Relaxed structures from a DFT study of CH3NC(CH3)NCH2 adsorbed on Al-terminated RuAl(100)

They can include metastable forms and reference structures, such as a clean host or a free molecule. Learned potentials proposed many of the starting structures, and made any amorphous part.

A slab (Al48C4H8N2Ru36), relaxed in rev-vdW-DF2 with the first 48 atoms held:
98
Lattice="10.7907 0 0 -4.1503 9.9606 0 0 0 27.5" pbc="T T F"
Al 0 0 6
Al 4.15 0.83 6
Al 8.3 1.66 6
Al 1.66 2.49 6
Al 5.81 3.32 6
Al -0.83 4.15 6
Al 3.32 4.98 6
Al 7.471 5.81 6
Al 0.83 6.64 6
Al 4.98 7.471 6
Al -1.66 8.3 6
Al 2.49 9.131 6
Ru 2.075 0.415 7.496
Ru 6.225 1.245 7.496
Ru -0.415 2.075 7.496
Ru 3.735 2.905 7.496
Ru 7.886 3.735 7.496
Ru 1.245 4.565 7.496
Ru 5.395 5.395 7.496
Ru -1.245 6.225 7.496
Ru 2.905 7.056 7.496
Ru 7.055 7.886 7.496
Ru 0.415 8.716 7.496
Ru 4.565 9.546 7.496
Al 0 0 8.993
Al 4.15 0.83 8.993
Al 8.3 1.66 8.993
Al 1.66 2.49 8.993
Al 5.81 3.32 8.993
Al -0.83 4.15 8.993
Al 3.32 4.98 8.993
Al 7.471 5.81 8.993
Al 0.83 6.64 8.993
Al 4.98 7.471 8.993
Al -1.66 8.3 8.993
Al 2.49 9.131 8.993
Ru 2.075 0.415 10.489
Ru 6.225 1.245 10.489
Ru -0.415 2.075 10.489
Ru 3.735 2.905 10.489
Ru 7.886 3.735 10.489
Ru 1.245 4.565 10.489
Ru 5.395 5.395 10.489
Ru -1.245 6.225 10.489
Ru 2.905 7.056 10.489
Ru 7.055 7.886 10.489
Ru 0.415 8.716 10.489
Ru 4.565 9.546 10.489
Al 4.154 0.831 11.985
Al 8.292 1.657 11.983
Al 1.679 2.489 11.968
Al 5.811 3.311 11.97
Al -0.832 4.16 11.986
Al 3.303 4.975 11.971
Al 7.471 5.82 11.972
Al 0.825 6.634 11.972
Al 4.984 7.478 11.969
Al -1.662 8.297 11.977
Al 2.489 9.142 11.974
Al -4.146 9.95 11.983
Ru -0.403 2.074 13.459
Ru 3.744 2.907 13.527
Ru 7.898 3.72 13.504
Ru 5.381 5.395 13.508
Ru -1.244 6.205 13.539
Ru 2.897 7.054 13.514
Ru 7.047 7.911 13.548
Ru 0.423 8.717 13.523
Ru 4.569 9.571 13.522
Ru 2.054 0.401 13.559
Ru 6.256 1.254 13.575
Ru 1.21 4.556 13.556
Al 4.149 0.831 14.792
Al 1.643 2.483 14.774
Al 5.841 3.336 14.796
Al 3.301 4.974 14.789
Al 7.459 5.805 14.757
Al 0.821 6.641 14.802
Al 4.968 7.484 14.769
Al -1.653 8.277 14.789
Al 2.516 9.132 14.8
Al 10.738 0.026 14.975
Al 8.398 1.684 14.96
Al -0.875 4.134 15.013
N 9.199 2.071 16.717
N 10.462 0.127 16.907
C -1.396 3.529 16.919
H 8.459 4.018 17.247
H 7.23 8.229 17.166
C 9.937 1.236 17.46
H -0.619 3.726 17.675
C 6.888 9.072 17.784
H -3.035 9.446 18.355
H 6.149 8.675 18.502
C -0.563 1.554 18.906
H 0.501 1.8 19.067
H 9.616 2.391 19.254
H 10.009 0.676 19.531

A slab (Al48C4H8N2Ru36), relaxed in rev-vdW-DF2 with the first 48 atoms held:
98
Lattice="10.7907 0 0 -4.1503 9.9606 0 0 0 27.5" pbc="T T F"
Al 0 0 6
Al 4.15 0.83 6
Al 8.3 1.66 6
Al 1.66 2.49 6
Al 5.81 3.32 6
Al -0.83 4.15 6
Al 3.32 4.98 6
Al 7.471 5.81 6
Al 0.83 6.64 6
Al 4.98 7.471 6
Al -1.66 8.3 6
Al 2.49 9.131 6
Ru 2.075 0.415 7.496
Ru 6.225 1.245 7.496
Ru -0.415 2.075 7.496
Ru 3.735 2.905 7.496
Ru 7.886 3.735 7.496
Ru 1.245 4.565 7.496
Ru 5.395 5.395 7.496
Ru -1.245 6.225 7.496
Ru 2.905 7.056 7.496
Ru 7.055 7.886 7.496
Ru 0.415 8.716 7.496
Ru 4.565 9.546 7.496
Al 0 0 8.993
Al 4.15 0.83 8.993
Al 8.3 1.66 8.993
Al 1.66 2.49 8.993
Al 5.81 3.32 8.993
Al -0.83 4.15 8.993
Al 3.32 4.98 8.993
Al 7.471 5.81 8.993
Al 0.83 6.64 8.993
Al 4.98 7.471 8.993
Al -1.66 8.3 8.993
Al 2.49 9.131 8.993
Ru 2.075 0.415 10.489
Ru 6.225 1.245 10.489
Ru -0.415 2.075 10.489
Ru 3.735 2.905 10.489
Ru 7.886 3.735 10.489
Ru 1.245 4.565 10.489
Ru 5.395 5.395 10.489
Ru -1.245 6.225 10.489
Ru 2.905 7.056 10.489
Ru 7.055 7.886 10.489
Ru 0.415 8.716 10.489
Ru 4.565 9.546 10.489
Al 4.163 0.82 11.955
Al 8.291 1.646 11.971
Al 1.659 2.488 11.952
Al 5.825 3.334 11.968
Al -0.844 4.158 11.955
Al 3.334 5.001 11.983
Al 7.435 5.833 11.999
Al 0.837 6.66 11.968
Al 4.98 7.47 12.011
Al -1.669 8.286 11.971
Al 2.525 9.106 11.999
Al 6.628 9.942 11.984
Ru 2.07 0.41 13.469
Ru 6.235 1.232 13.521
Ru -0.417 2.068 13.469
Ru 3.741 2.914 13.454
Ru 7.88 3.746 13.523
Ru 1.251 4.574 13.454
Ru -1.26 6.229 13.521
Ru 0.428 8.714 13.523
Ru 5.337 5.377 13.609
Ru 2.911 6.995 13.609
Ru 7.045 7.94 13.614
Ru 4.62 9.557 13.614
Al 4.12 0.856 14.746
Al -0.794 4.132 14.746
Al 8.321 1.688 14.794
Al 1.663 2.494 14.761
Al 5.791 3.291 14.792
Al 7.446 5.823 14.796
Al 0.81 6.611 14.792
Al -1.642 8.33 14.794
Al 2.511 9.113 14.796
Al 4.974 7.461 14.86
Al 0.114 0.17 15.064
Al 3.202 4.803 15.121
N 1.772 2.656 16.62
N 0.485 0.725 16.968
C 2.58 3.868 16.967
C 1.192 1.784 17.449
H 5.99 8.986 17.432
H 3.46 3.577 17.571
H 1.974 4.568 17.573
C 6.528 9.787 17.961
H 9.947 0.336 18.612
H -3.509 9.302 18.605
C 1.319 1.973 18.937
H 1.917 2.862 19.16
H 1.798 1.099 19.406
H 0.33 2.086 19.407
